Relaxed structures: Pnma ZrPtGe(100) on P63/mcm Ti5Si3(10-11)

4 cells of ZrPtGe(100) on 2 of Ti5Si3(10-11), with [001] along [1-210]; the film is strained by +3.3% and −3.2% in the plane and +0.1% along its normal. The learned potential PET-MAD placed the film on the substrate, for up to three pairs of terminations. DFT then relaxed up to 6 Å on each side of the interface, with the rest of the substrate held and the rest of the film rigid, and the same atoms of each slab alone.

The interface (32 Ge, 32 Pt, 36 Si, 60 Ti and 32 Zr atoms), relaxed in r2SCAN+rVV10:
192
Lattice="7.44 0 0 0 16.4391 0 0 0 38.4" pbc="T T F"
Ti 2.866 3.259 6.739
Ti 6.586 11.479 6.739
Si 5.217 4.114 7.146
Ti 3.793 6.278 7.122
Si 1.497 12.334 7.146
Ti 0.073 14.497 7.122
Si 6.757 0.484 7.521
Si 3.037 8.703 7.521
Ti 1.908 0.522 7.651
Ti 0.069 2.988 7.673
Ti 5.628 8.741 7.651
Ti 3.788 11.207 7.673
Si 1.485 5.137 7.849
Si 5.205 13.356 7.849
Ti 4.654 1.768 8.487
Ti 0.934 9.987 8.487
Ti 6.512 5.917 8.572
Ti 2.792 14.137 8.572
Si 2.257 2.509 9.11
Si 5.977 10.729 9.11
Ti 3.71 4.706 9.174
Ti 7.43 12.926 9.174
Ti 1.837 7.146 9.419
Ti 5.557 15.366 9.419
Si 4.494 7.165 9.465
Si 0.774 15.385 9.465
Ti 0.006 1.442 9.828
Si 5.993 3.596 9.85
Ti 3.726 9.661 9.828
Si 2.273 11.816 9.85
Ti 2.786 0.176 10.467
Ti 0.92 4.325 10.48
Ti 6.506 8.395 10.467
Ti 4.64 12.545 10.48
Si 5.179 0.892 11.035
Si 1.459 9.111 11.035
Ti 3.739 3.089 11.155
Ti 0.019 11.309 11.155
Ti 5.585 5.545 11.469
Si 2.915 5.565 11.473
Ti 1.865 13.765 11.469
Si 6.635 13.784 11.473
Ti 3.715 8.032 11.807
Ti 7.435 16.251 11.807
Si 1.464 1.993 11.9
Si 5.184 10.213 11.9
Ti 6.51 2.698 12.461
Ti 0.93 6.808 12.462
Ti 2.79 10.918 12.461
Ti 4.65 15.028 12.462
Si 5.964 7.533 13.011
Si 2.266 15.736 13.045
Ti 3.722 1.492 13.142
Ti 0.011 9.725 13.14
Ti 1.873 3.947 13.495
Si 4.527 3.964 13.474
Si 0.829 12.196 13.477
Ti 5.594 12.18 13.504
Ti 3.698 6.42 13.775
Ti 0 14.659 13.823
Si 5.993 0.397 13.853
Si 2.285 8.627 13.919
Ti 6.514 5.229 14.435
Ti 4.678 9.373 14.445
Ti 0.962 1.09 14.515
Ti 2.825 13.403 14.503
Ti 7.428 8.104 15.041
Si 1.471 5.939 15.053
Ti 3.749 16.259 15.131
Si 5.179 14.103 15.165
Ti 5.608 2.355 15.375
Si 6.692 10.591 15.55
Ti 1.924 10.675 15.49
Si 2.986 2.317 15.557
Ti 3.685 4.808 15.841
Si 5.146 7.051 15.794
Ti 0.053 13.045 15.83
Si 1.532 15.184 15.934
Ti 0.931 3.596 16.333
Ti 6.58 15.963 16.318
Ti 4.63 11.819 16.427
Ti 2.773 7.731 16.573
Si 5.963 4.273 16.934
Ti 7.384 6.533 17.063
Si 0.758 9.172 17.191
Si 2.28 12.631 17.202
Si 4.641 0.846 17.3
Ti 5.428 9.089 17.311
Ti 2.097 0.68 17.438
Ti 3.712 14.8 17.491
Si 5.954 13.721 17.732
Si 2.142 5.382 17.87
Ti 3.721 3.158 18.045
Ti 4.701 6.228 18.229
Zr 7.36 11.497 18.249
Zr 7.048 1.635 18.316
Ti 0.818 14.603 18.442
Ti 2.701 10.275 18.635
Zr 7.189 4.586 19.227
Zr 7.214 8.209 19.348
Pt 4.39 12.621 19.368
Pt 4.168 0.42 19.619
Pt 4.345 8.432 19.657
Ge 1.684 0.37 20.047
Ge 5.573 10.547 20.141
Ge 1.869 12.658 20.102
Ge 5.64 14.796 20.06
Pt 4.323 4.517 20.263
Ge 5.541 2.394 20.396
Ge 1.963 4.454 20.564
Ge 2.08 8.502 20.586
Ge 5.654 6.51 20.703
Pt 0.596 10.6 21.043
Pt 0.558 14.774 21.116
Pt 0.552 2.397 21.155
Pt 0.642 6.491 21.37
Zr 3.34 14.739 21.699
Zr 3.264 2.254 21.924
Zr 3.367 10.703 21.873
Zr 6.148 12.678 22.016
Zr 6.134 0.272 22.116
Zr 3.343 6.546 22.078
Zr 6.094 8.696 22.294
Zr 6.167 4.374 22.391
Pt 1.499 12.696 22.947
Pt 1.466 0.296 23.052
Pt 1.465 8.626 23.144
Pt 1.476 4.42 23.21
Ge 0.161 2.325 23.734
Ge 0.157 10.702 23.689
Ge 3.889 12.71 23.708
Ge 0.137 14.69 23.707
Ge 3.87 0.29 23.752
Ge 3.856 4.421 23.834
Ge 0.141 6.53 23.805
Ge 3.847 8.601 23.832
Pt 5.205 2.395 24.444
Pt 5.205 6.505 24.444
Pt 5.205 10.615 24.444
Pt 5.205 14.725 24.444
Zr 2.401 2.394 25.295
Zr 2.401 6.504 25.295
Zr 2.401 10.614 25.295
Zr 2.401 14.724 25.295
Zr 7.069 0.343 25.565
Zr 7.069 4.453 25.565
Zr 7.069 8.562 25.565
Zr 7.069 12.672 25.565
Pt 4.263 0.349 26.416
Pt 4.263 4.458 26.416
Pt 4.263 8.568 26.416
Pt 4.263 12.678 26.416
Ge 5.584 2.4 27.032
Ge 5.584 6.51 27.032
Ge 5.584 10.62 27.032
Ge 5.584 14.73 27.032
Ge 1.875 0.339 27.115
Ge 1.875 4.449 27.115
Ge 1.875 8.559 27.115
Ge 1.875 12.668 27.115
Pt 0.541 2.396 27.762
Pt 0.541 6.506 27.762
Pt 0.541 10.616 27.762
Pt 0.541 14.726 27.762
Zr 3.289 2.399 28.65
Zr 3.289 6.508 28.65
Zr 3.289 10.618 28.65
Zr 3.289 14.728 28.65
Zr 6.164 0.341 28.942
Zr 6.164 4.451 28.942
Zr 6.164 8.561 28.942
Zr 6.164 12.67 28.942
Pt 1.486 0.345 29.672
Pt 1.486 4.454 29.672
Pt 1.486 8.564 29.672
Pt 1.486 12.674 29.672
Ge 0.124 2.398 30.489
Ge 0.124 6.508 30.489
Ge 0.124 10.618 30.489
Ge 0.124 14.727 30.489
Pt 5.164 2.395 30.63
Pt 5.164 6.505 30.63
Pt 5.164 10.614 30.63
Pt 5.164 14.724 30.63
Ge 3.854 0.339 30.896
Ge 3.854 4.448 30.896
Ge 3.854 8.558 30.896
Ge 3.854 12.668 30.896
Zr 2.412 2.394 31.706
Zr 2.412 6.504 31.706
Zr 2.412 10.614 31.706
Zr 2.412 14.724 31.706

The strained slab of Pnma ZrPtGe(100) alone (32 Ge, 32 Pt and 32 Zr atoms), relaxed in r2SCAN+rVV10:
96
Lattice="7.44 0 0 0 16.4391 0 0 0 25.6" pbc="T T F"
Zr 7.053 0.33 6.594
Zr 7.053 4.469 6.593
Zr 7.055 8.55 6.594
Zr 7.054 12.688 6.595
Ge 5.586 2.4 7.311
Ge 5.566 6.509 7.344
Ge 5.582 10.619 7.304
Ge 5.565 14.728 7.344
Pt 4.327 0.353 7.646
Pt 4.326 4.446 7.646
Pt 4.327 8.572 7.646
Pt 4.327 12.665 7.646
Ge 1.927 0.35 7.78
Ge 1.926 4.45 7.781
Ge 1.928 8.569 7.782
Ge 1.927 12.67 7.783
Pt 0.543 2.399 8.499
Pt 0.556 6.51 8.495
Pt 0.541 10.619 8.496
Pt 0.556 14.73 8.495
Zr 3.313 2.4 9.299
Zr 3.313 6.509 9.299
Zr 3.312 10.619 9.298
Zr 3.313 14.73 9.299
Zr 6.187 0.335 9.614
Zr 6.188 4.465 9.612
Zr 6.186 8.555 9.614
Zr 6.187 12.685 9.613
Pt 1.486 0.347 10.463
Pt 1.486 4.454 10.463
Pt 1.485 8.566 10.463
Pt 1.486 12.674 10.463
Ge 0.169 2.401 11.113
Ge 0.173 6.511 11.118
Ge 0.169 10.621 11.112
Ge 0.173 14.73 11.118
Ge 3.889 0.345 11.199
Ge 3.889 4.454 11.199
Ge 3.888 8.564 11.199
Ge 3.889 12.674 11.199
Pt 5.228 2.4 11.818
Pt 5.228 6.51 11.818
Pt 5.228 10.619 11.818
Pt 5.228 14.729 11.818
Zr 2.424 2.399 12.669
Zr 2.424 6.509 12.669
Zr 2.424 10.618 12.669
Zr 2.424 14.728 12.669
Zr 7.093 0.347 12.939
Zr 7.093 4.457 12.939
Zr 7.093 8.567 12.939
Zr 7.093 12.677 12.939
Pt 4.287 0.353 13.791
Pt 4.287 4.463 13.791
Pt 4.287 8.573 13.791
Pt 4.287 12.682 13.791
Ge 5.608 2.405 14.407
Ge 5.608 6.514 14.407
Ge 5.608 10.624 14.407
Ge 5.608 14.734 14.407
Ge 1.898 0.344 14.49
Ge 1.898 4.453 14.49
Ge 1.898 8.563 14.49
Ge 1.898 12.673 14.49
Pt 0.564 2.401 15.136
Pt 0.564 6.511 15.136
Pt 0.564 10.62 15.136
Pt 0.564 14.73 15.136
Zr 3.312 2.403 16.024
Zr 3.312 6.513 16.024
Zr 3.312 10.623 16.024
Zr 3.312 14.733 16.024
Zr 6.187 0.346 16.317
Zr 6.187 4.455 16.317
Zr 6.187 8.565 16.317
Zr 6.187 12.675 16.317
Pt 1.509 0.349 17.046
Pt 1.509 4.459 17.046
Pt 1.509 8.569 17.046
Pt 1.509 12.678 17.046
Ge 0.147 2.402 17.863
Ge 0.147 6.512 17.863
Ge 0.147 10.622 17.863
Ge 0.147 14.732 17.863
Pt 5.187 2.399 18.005
Pt 5.187 6.509 18.005
Pt 5.187 10.619 18.005
Pt 5.187 14.729 18.005
Ge 3.877 0.343 18.27
Ge 3.877 4.453 18.27
Ge 3.877 8.563 18.27
Ge 3.877 12.672 18.27
Zr 2.436 2.399 19.08
Zr 2.436 6.509 19.08
Zr 2.436 10.618 19.08
Zr 2.436 14.728 19.08

The interface (32 Ge, 32 Pt, 36 Si, 60 Ti and 32 Zr atoms), relaxed in r2SCAN+rVV10:
192
Lattice="7.44 0 0 0 16.4391 0 0 0 38.4" pbc="T T F"
Ti 2.867 3.226 6.975
Ti 6.587 11.446 6.975
Ti 0.735 7.548 7.143
Ti 4.455 15.768 7.143
Si 5.199 4.103 7.383
Ti 3.834 6.309 7.359
Si 1.48 12.323 7.383
Ti 0.114 14.529 7.359
Si 6.68 0.494 7.684
Si 2.96 8.714 7.684
Ti 1.885 0.514 7.914
Ti 0.064 3.029 7.931
Ti 5.605 8.733 7.914
Ti 3.784 11.248 7.931
Si 1.495 5.2 8.047
Si 5.215 13.42 8.047
Ti 4.647 1.757 8.724
Ti 0.927 9.977 8.724
Ti 6.514 5.914 8.787
Ti 2.794 14.133 8.787
Si 2.248 2.502 9.362
Ti 3.691 4.692 9.407
Si 5.968 10.722 9.362
Ti 7.411 12.912 9.407
Ti 1.857 7.146 9.72
Si 4.511 7.136 9.737
Si 0.791 15.356 9.737
Ti 5.577 15.365 9.72
Ti 7.437 1.421 10.048
Ti 3.717 9.641 10.048
Si 5.991 3.591 10.095
Si 2.271 11.811 10.095
Ti 2.803 0.171 10.712
Ti 0.921 4.318 10.723
Ti 6.523 8.39 10.712
Ti 4.641 12.538 10.723
Si 5.186 0.901 11.29
Si 1.466 9.12 11.29
Ti 3.737 3.086 11.402
Ti 0.017 11.305 11.402
Ti 5.587 5.538 11.721
Si 2.917 5.552 11.725
Ti 1.867 13.757 11.721
Si 6.637 13.771 11.725
Ti 3.72 8.021 12.043
Ti 0 16.241 12.043
Si 1.459 1.98 12.141
Si 5.179 10.2 12.141
Ti 6.51 2.698 12.709
Ti 0.93 6.808 12.71
Ti 2.79 10.918 12.709
Ti 4.65 15.028 12.71
Si 5.97 7.525 13.209
Ti 0.015 9.706 13.345
Si 2.258 15.735 13.285
Ti 3.711 1.484 13.396
Ti 1.864 3.977 13.722
Si 0.804 12.197 13.68
Ti 5.581 12.193 13.703
Si 4.528 3.943 13.805
Ti 3.777 6.43 14.104
Si 2.278 8.58 14.136
Ti 7.418 14.657 14.055
Si 5.96 0.417 14.207
Ti 0.933 1.119 14.677
Ti 4.671 9.312 14.671
Ti 2.795 13.419 14.691
Ti 6.531 5.225 14.767
Ti 7.38 8.052 15.234
Si 1.51 5.973 15.326
Si 5.175 14.14 15.374
Ti 3.66 16.323 15.425
Ti 1.903 10.644 15.577
Si 2.887 2.419 15.709
Si 6.689 10.525 15.702
Ti 5.533 2.388 15.9
Ti 0.013 12.975 16.02
Ti 3.713 4.819 16.207
Si 1.423 15.11 16.177
Si 5.189 7.007 16.265
Ti 4.611 11.743 16.406
Ti 0.86 3.626 16.697
Ti 2.816 7.875 16.783
Ti 6.479 15.952 16.828
Si 0.699 9.199 17.271
Si 2.266 12.468 17.299
Ti 1.737 0.78 17.375
Si 6.023 4.595 17.418
Ti 0.082 6.697 17.412
Ti 3.577 14.64 17.517
Ti 5.551 9.127 17.63
Si 4.401 0.767 17.73
Si 5.825 13.481 17.876
Si 2.298 5.677 18.191
Ti 7.317 11.37 18.208
Ti 2.886 3.127 18.335
Zr 0.809 14.279 18.914
Zr 4.873 6.597 19.112
Zr 4.28 11.377 19.273
Zr 5.234 2.841 19.384
Zr 0.134 1.039 19.605
Pt 2.971 0.723 19.74
Zr 0.282 4.76 19.691
Zr 0.543 8.462 19.694
Zr 5.159 15.303 19.679
Pt 3.211 8.935 20.262
Pt 3.144 4.754 20.473
Pt 3.213 13.369 20.598
Pt 6.919 11.028 20.701
Ge 1.916 11.081 20.841
Ge 1.897 2.709 21.049
Ge 5.562 8.979 20.953
Ge 2.025 6.846 21.209
Ge 1.975 15.4 21.22
Ge 5.503 4.913 21.281
Ge 5.409 0.942 21.366
Ge 5.761 13.078 21.358
Pt 7.003 15.265 21.749
Pt 6.96 6.934 21.838
Pt 6.962 2.931 21.965
Zr 4.155 11.046 22.597
Zr 4.112 2.913 22.75
Zr 4.2 7.01 22.727
Zr 1.254 13.016 22.805
Zr 4.191 15.191 22.777
Zr 1.346 9.122 22.874
Zr 1.353 0.875 23.011
Zr 1.356 4.883 23.002
Pt 5.996 9.047 23.722
Pt 6.008 0.827 23.882
Pt 5.992 4.945 23.854
Pt 5.93 13.118 23.928
Ge 7.328 7.013 24.44
Ge 7.309 11.075 24.358
Ge 7.329 15.179 24.394
Ge 7.318 2.892 24.502
Ge 3.59 9.049 24.516
Ge 3.511 13.129 24.505
Ge 3.606 0.828 24.572
Ge 3.608 4.947 24.576
Pt 2.255 2.877 25.177
Pt 2.255 6.987 25.177
Pt 2.255 11.097 25.177
Pt 2.255 15.207 25.177
Zr 5.06 2.876 26.029
Zr 5.06 6.986 26.029
Zr 5.06 11.096 26.029
Zr 5.06 15.206 26.029
Zr 0.391 0.825 26.299
Zr 0.391 4.935 26.299
Zr 0.391 9.044 26.299
Zr 0.391 13.154 26.299
Pt 3.199 0.826 27.155
Pt 3.199 4.936 27.155
Pt 3.199 9.045 27.155
Pt 3.199 13.155 27.155
Ge 5.581 0.819 27.832
Ge 1.893 2.88 27.78
Ge 5.581 4.928 27.832
Ge 1.893 6.989 27.78
Ge 5.581 9.038 27.832
Ge 1.893 11.099 27.78
Ge 5.581 13.148 27.832
Ge 1.893 15.209 27.78
Pt 6.946 2.876 28.491
Pt 6.946 6.986 28.491
Pt 6.946 11.096 28.491
Pt 6.946 15.206 28.491
Zr 4.183 2.876 29.458
Zr 4.183 6.986 29.458
Zr 4.183 11.095 29.458
Zr 4.183 15.205 29.458
Zr 1.297 0.824 29.725
Zr 1.297 4.934 29.725
Zr 1.297 9.043 29.725
Zr 1.297 13.153 29.725
Pt 5.974 0.82 30.299
Pt 5.974 4.93 30.299
Pt 5.974 9.04 30.299
Pt 5.974 13.15 30.299
Ge 7.201 2.875 31.198
Ge 7.201 6.985 31.198
Ge 7.201 11.095 31.198
Ge 7.201 15.204 31.198
Pt 2.294 2.879 31.394
Pt 2.294 6.989 31.394
Pt 2.294 11.099 31.394
Pt 2.294 15.208 31.394
Ge 3.742 0.826 31.508
Ge 3.742 4.936 31.508
Ge 3.742 9.045 31.508
Ge 3.742 13.155 31.508

The strained slab of Pnma ZrPtGe(100) alone (32 Ge, 32 Pt and 32 Zr atoms), relaxed in r2SCAN+rVV10:
96
Lattice="7.44 0 0 0 16.4391 0 0 0 25.6" pbc="T T F"
Zr 4.62 2.915 6.732
Zr 4.62 11.135 6.732
Zr 0.72 0.576 6.925
Zr 0.721 5.255 6.925
Zr 4.891 7.025 6.925
Zr 0.721 8.796 6.925
Zr 0.72 13.475 6.926
Zr 4.891 15.245 6.925
Pt 7.084 2.916 7.593
Pt 7.084 11.135 7.593
Pt 3.346 0.843 7.686
Pt 3.346 4.988 7.686
Pt 3.346 9.062 7.686
Pt 3.345 13.208 7.686
Ge 2.026 2.916 8.305
Ge 2.026 11.135 8.305
Ge 2.149 7.025 8.551
Ge 2.149 15.245 8.552
Ge 5.79 0.987 8.683
Ge 5.791 4.844 8.684
Ge 5.79 9.207 8.684
Ge 5.79 13.064 8.683
Pt 7.077 7.026 8.801
Pt 7.077 15.245 8.803
Zr 4.207 2.916 10.037
Zr 4.207 11.135 10.038
Zr 4.326 7.025 10.1
Zr 4.326 15.245 10.1
Zr 1.293 0.96 10.207
Zr 1.293 4.872 10.206
Zr 1.293 9.179 10.206
Zr 1.293 13.091 10.207
Pt 5.964 0.887 11.241
Pt 5.964 4.945 11.242
Pt 5.964 9.106 11.242
Pt 5.964 13.164 11.242
Ge 7.318 7.026 11.649
Ge 7.317 15.245 11.65
Ge 7.303 2.916 11.726
Ge 7.303 11.136 11.726
Ge 3.527 0.859 11.85
Ge 3.527 4.97 11.85
Ge 3.527 9.079 11.85
Ge 3.527 13.19 11.85
Pt 2.232 2.915 12.498
Pt 2.232 7.025 12.498
Pt 2.232 11.134 12.498
Pt 2.232 15.244 12.498
Zr 5.036 2.914 13.349
Zr 5.036 7.024 13.349
Zr 5.036 11.133 13.349
Zr 5.036 15.243 13.349
Zr 0.367 0.863 13.619
Zr 0.367 4.972 13.619
Zr 0.367 9.082 13.619
Zr 0.367 13.192 13.619
Pt 3.175 0.863 14.476
Pt 3.175 4.973 14.476
Pt 3.175 9.083 14.476
Pt 3.175 13.193 14.476
Ge 1.869 2.917 15.1
Ge 1.869 7.027 15.1
Ge 1.869 11.137 15.1
Ge 1.869 15.246 15.1
Ge 5.557 0.856 15.153
Ge 5.557 4.966 15.153
Ge 5.557 9.076 15.153
Ge 5.557 13.185 15.153
Pt 6.923 2.914 15.812
Pt 6.923 7.024 15.812
Pt 6.923 11.133 15.812
Pt 6.923 15.243 15.812
Zr 4.159 2.913 16.779
Zr 4.159 7.023 16.779
Zr 4.159 11.133 16.779
Zr 4.159 15.243 16.779
Zr 1.273 0.861 17.046
Zr 1.273 4.971 17.046
Zr 1.273 9.081 17.046
Zr 1.273 13.191 17.046
Pt 5.95 0.858 17.62
Pt 5.95 4.968 17.62
Pt 5.95 9.078 17.62
Pt 5.95 13.187 17.62
Ge 7.177 2.913 18.518
Ge 7.177 7.022 18.518
Ge 7.177 11.132 18.518
Ge 7.177 15.242 18.518
Pt 2.27 2.917 18.714
Pt 2.27 7.027 18.714
Pt 2.27 11.136 18.714
Pt 2.27 15.246 18.714
Ge 3.718 0.863 18.828
Ge 3.718 4.973 18.828
Ge 3.718 9.083 18.828
Ge 3.718 13.193 18.828

The interface (32 Ge, 32 Pt, 36 Si, 60 Ti and 32 Zr atoms), relaxed in r2SCAN+rVV10:
192
Lattice="7.44 0 0 0 16.4391 0 0 0 38.4" pbc="T T F"
Ti 3.822 6.325 7.065
Ti 0.102 14.544 7.065
Si 5.296 4.081 7.218
Si 1.576 12.301 7.218
Si 6.769 0.535 7.4
Si 3.049 8.754 7.4
Ti 1.873 0.364 7.604
Ti 0.12 3.048 7.57
Ti 5.593 8.583 7.604
Ti 3.84 11.268 7.57
Si 1.449 5.218 7.824
Si 5.169 13.437 7.824
Ti 4.697 1.747 8.423
Ti 0.977 9.966 8.423
Ti 6.547 5.961 8.509
Ti 2.827 14.181 8.509
Si 2.264 2.45 8.969
Ti 3.659 4.687 9.02
Si 5.984 10.67 8.969
Ti 7.379 12.906 9.02
Ti 1.847 7.188 9.335
Ti 5.567 15.408 9.335
Si 4.495 7.132 9.431
Si 0.775 15.351 9.431
Ti 0.006 1.443 9.726
Si 5.996 3.623 9.697
Ti 3.726 9.662 9.726
Si 2.276 11.843 9.697
Ti 2.792 0.172 10.381
Ti 0.934 4.308 10.364
Ti 6.512 8.392 10.381
Ti 4.654 12.528 10.364
Si 5.184 0.898 10.946
Si 1.465 9.118 10.946
Ti 3.745 3.089 11.015
Ti 0.025 11.308 11.015
Ti 5.594 5.53 11.388
Si 2.925 5.567 11.361
Ti 1.874 13.75 11.388
Si 6.645 13.786 11.361
Ti 3.713 8.043 11.727
Ti 7.433 16.262 11.727
Si 1.47 2.001 11.785
Si 5.19 10.22 11.785
Ti 6.51 2.698 12.359
Ti 0.93 6.808 12.359
Ti 2.79 10.918 12.359
Ti 4.65 15.028 12.359
Si 5.975 7.514 12.948
Si 2.256 15.766 12.944
Ti 3.712 1.502 13.05
Ti 0.004 9.709 13.012
Si 4.517 3.978 13.336
Ti 1.876 3.939 13.399
Si 0.814 12.179 13.361
Ti 5.592 12.177 13.394
Ti 3.687 6.423 13.665
Ti 0.024 14.653 13.74
Si 5.965 0.353 13.811
Si 2.263 8.615 13.782
Ti 6.54 5.184 14.291
Ti 4.659 9.368 14.346
Ti 2.804 13.421 14.362
Ti 0.9 1.142 14.481
Si 1.435 5.914 14.95
Ti 0.032 8.063 14.996
Si 5.167 14.117 15.039
Ti 3.691 16.256 15.047
Ti 5.561 2.39 15.226
Ti 1.891 10.595 15.353
Si 6.697 10.554 15.357
Si 2.983 2.307 15.503
Si 5.232 7.003 15.634
Ti 3.672 4.843 15.718
Ti 0.052 13.015 15.723
Si 1.494 15.215 15.892
Ti 2.814 7.711 16.314
Ti 4.658 11.749 16.265
Ti 1.015 3.704 16.392
Ti 6.495 15.916 16.352
Si 5.943 4.369 16.751
Si 2.325 12.548 16.966
Ti 5.538 8.991 17.114
Si 4.465 0.921 17.198
Ti 7.41 6.442 17.223
Si 0.772 8.926 17.256
Ti 1.872 0.844 17.407
Ti 3.681 14.745 17.517
Si 5.951 13.499 17.628
Ti 6.748 1.951 17.657
Ti 0.101 11.303 17.759
Si 2.272 5.456 17.943
Ti 3.888 3.316 18.027
Ti 4.607 6.308 17.986
Ti 2.922 10.127 18.016
Ti 0.925 14.339 18.292
Ge 1.449 3.13 18.919
Pt 6.655 4.218 19.056
Pt 6.933 0.008 19.251
Pt 6.895 8.349 19.281
Ge 2.09 7.962 19.41
Ge 5.307 10.354 19.388
Ge 1.912 12.185 19.716
Ge 5.378 2.032 19.817
Ge 5.373 14.531 19.754
Ge 1.991 16.325 19.798
Pt 6.792 12.434 19.883
Ge 5.819 6.25 20.103
Pt 3.261 5.854 20.305
Pt 3.013 2.072 20.552
Pt 3.071 10.123 20.636
Pt 3.04 14.236 20.564
Zr 0.322 10.1 21.218
Zr 0.28 2.072 21.29
Zr 0.679 6.143 21.31
Zr 0.335 14.481 21.403
Zr 5.005 4.081 21.63
Zr 4.922 8.24 21.625
Zr 4.791 12.254 21.64
Zr 4.949 0.051 21.672
Pt 2.214 4.097 22.437
Pt 2.145 0.021 22.472
Pt 2.147 8.285 22.647
Pt 2.1 12.367 22.571
Ge 3.485 6.173 23.037
Ge 3.49 2.063 23.146
Ge 3.488 14.413 23.127
Ge 7.208 0.041 23.232
Ge 7.271 4.109 23.167
Ge 7.184 8.182 23.19
Ge 3.49 10.306 23.179
Ge 7.169 12.303 23.157
Pt 5.883 6.135 23.849
Pt 5.894 10.27 23.787
Pt 5.882 14.371 23.805
Pt 5.877 2.074 23.853
Zr 1.225 2.061 24.696
Zr 1.225 6.17 24.696
Zr 1.225 10.28 24.696
Zr 1.225 14.39 24.696
Zr 3.997 0.009 24.966
Zr 3.997 4.119 24.966
Zr 3.997 8.229 24.966
Zr 3.997 12.339 24.966
Pt 6.803 0.015 25.817
Pt 6.803 4.125 25.817
Pt 6.803 8.235 25.817
Pt 6.803 12.344 25.817
Ge 1.749 0.012 26.541
Ge 5.47 2.07 26.462
Ge 1.749 4.122 26.541
Ge 5.47 6.18 26.462
Ge 1.749 8.232 26.541
Ge 5.47 10.29 26.462
Ge 1.749 12.342 26.541
Ge 5.47 14.4 26.462
Pt 3.085 2.07 27.096
Pt 3.085 6.179 27.096
Pt 3.085 10.289 27.096
Pt 3.085 14.399 27.096
Zr 0.258 2.07 28.094
Zr 0.258 6.18 28.094
Zr 0.258 10.29 28.094
Zr 0.258 14.4 28.094
Zr 4.954 0.013 28.296
Zr 4.954 4.123 28.296
Zr 4.954 8.233 28.296
Zr 4.954 12.343 28.296
Pt 2.074 0.016 29.149
Pt 2.074 4.126 29.149
Pt 2.074 8.236 29.149
Pt 2.074 12.345 29.149
Ge 3.407 2.071 29.65
Ge 3.407 6.18 29.65
Ge 3.407 10.29 29.65
Ge 3.407 14.4 29.65
Ge 7.141 0.015 30.128
Ge 7.141 4.125 30.128
Ge 7.141 8.235 30.128
Ge 7.141 12.345 30.128
Pt 5.761 2.071 30.524
Pt 5.761 6.18 30.524
Pt 5.761 10.29 30.524
Pt 5.761 14.4 30.524
Zr 1.19 2.07 31.206
Zr 1.19 6.18 31.206
Zr 1.19 10.29 31.206
Zr 1.19 14.399 31.206
Zr 4.141 0.018 31.379
Zr 4.141 4.127 31.379
Zr 4.141 8.237 31.379
Zr 4.141 12.347 31.379

The strained slab of Pnma ZrPtGe(100) alone (32 Ge, 32 Pt and 32 Zr atoms), relaxed in r2SCAN+rVV10:
96
Lattice="7.44 0 0 0 16.4391 0 0 0 25.6" pbc="T T F"
Ge 5.302 2.012 6.86
Pt 6.77 4.067 6.921
Ge 5.302 6.122 6.86
Pt 6.77 8.176 6.92
Ge 5.303 10.232 6.861
Pt 6.769 12.287 6.921
Ge 5.302 14.341 6.859
Pt 6.769 16.396 6.921
Ge 1.839 4.067 7.27
Ge 1.839 8.177 7.271
Ge 1.839 12.287 7.271
Ge 1.839 16.396 7.271
Pt 3.068 2.012 8.01
Pt 3.068 6.122 8.01
Pt 3.068 10.232 8.01
Pt 3.069 14.341 8.01
Zr 0.25 2.012 8.615
Zr 0.25 6.122 8.615
Zr 0.249 10.232 8.615
Zr 0.25 14.341 8.615
Zr 4.907 4.067 8.914
Zr 4.907 8.177 8.914
Zr 4.907 12.286 8.914
Zr 4.907 16.397 8.914
Pt 2.108 4.067 9.88
Pt 2.108 8.177 9.88
Pt 2.108 12.287 9.88
Pt 2.108 16.397 9.88
Ge 3.472 2.013 10.522
Ge 3.473 6.123 10.522
Ge 3.472 10.232 10.522
Ge 3.473 14.342 10.522
Ge 7.171 4.067 10.565
Ge 7.171 8.177 10.565
Ge 7.171 12.286 10.565
Ge 7.171 16.396 10.565
Pt 5.853 2.012 11.179
Pt 5.853 6.122 11.179
Pt 5.852 10.232 11.18
Pt 5.853 14.341 11.179
Zr 1.208 2.01 12.064
Zr 1.208 6.12 12.064
Zr 1.208 10.229 12.064
Zr 1.208 14.339 12.064
Zr 3.979 4.068 12.334
Zr 3.979 8.178 12.334
Zr 3.979 12.288 12.334
Zr 3.979 16.398 12.334
Pt 6.785 4.074 13.185
Pt 6.785 8.184 13.185
Pt 6.785 12.293 13.185
Pt 6.785 16.403 13.185
Ge 5.452 2.019 13.83
Ge 5.452 6.129 13.83
Ge 5.452 10.239 13.83
Ge 5.452 14.349 13.83
Ge 1.732 4.071 13.909
Ge 1.732 8.181 13.909
Ge 1.732 12.291 13.909
Ge 1.732 16.401 13.909
Pt 3.067 2.019 14.464
Pt 3.067 6.129 14.464
Pt 3.067 10.238 14.464
Pt 3.067 14.348 14.464
Zr 0.24 2.019 15.461
Zr 0.24 6.129 15.461
Zr 0.24 10.239 15.461
Zr 0.24 14.349 15.461
Zr 4.936 4.072 15.664
Zr 4.936 8.182 15.664
Zr 4.936 12.292 15.664
Zr 4.936 16.401 15.664
Pt 2.056 4.075 16.517
Pt 2.056 8.185 16.517
Pt 2.056 12.294 16.517
Pt 2.056 16.404 16.517
Ge 3.39 2.02 17.018
Ge 3.39 6.129 17.018
Ge 3.39 10.239 17.018
Ge 3.39 14.349 17.018
Ge 7.124 4.074 17.495
Ge 7.124 8.184 17.495
Ge 7.124 12.294 17.495
Ge 7.124 16.404 17.495
Pt 5.743 2.02 17.892
Pt 5.743 6.129 17.892
Pt 5.743 10.239 17.892
Pt 5.743 14.349 17.892
Zr 1.173 2.019 18.574
Zr 1.173 6.129 18.574
Zr 1.173 10.239 18.574
Zr 1.173 14.349 18.574
Zr 4.124 4.076 18.747
Zr 4.124 8.186 18.747
Zr 4.124 12.296 18.747
Zr 4.124 16.406 18.747
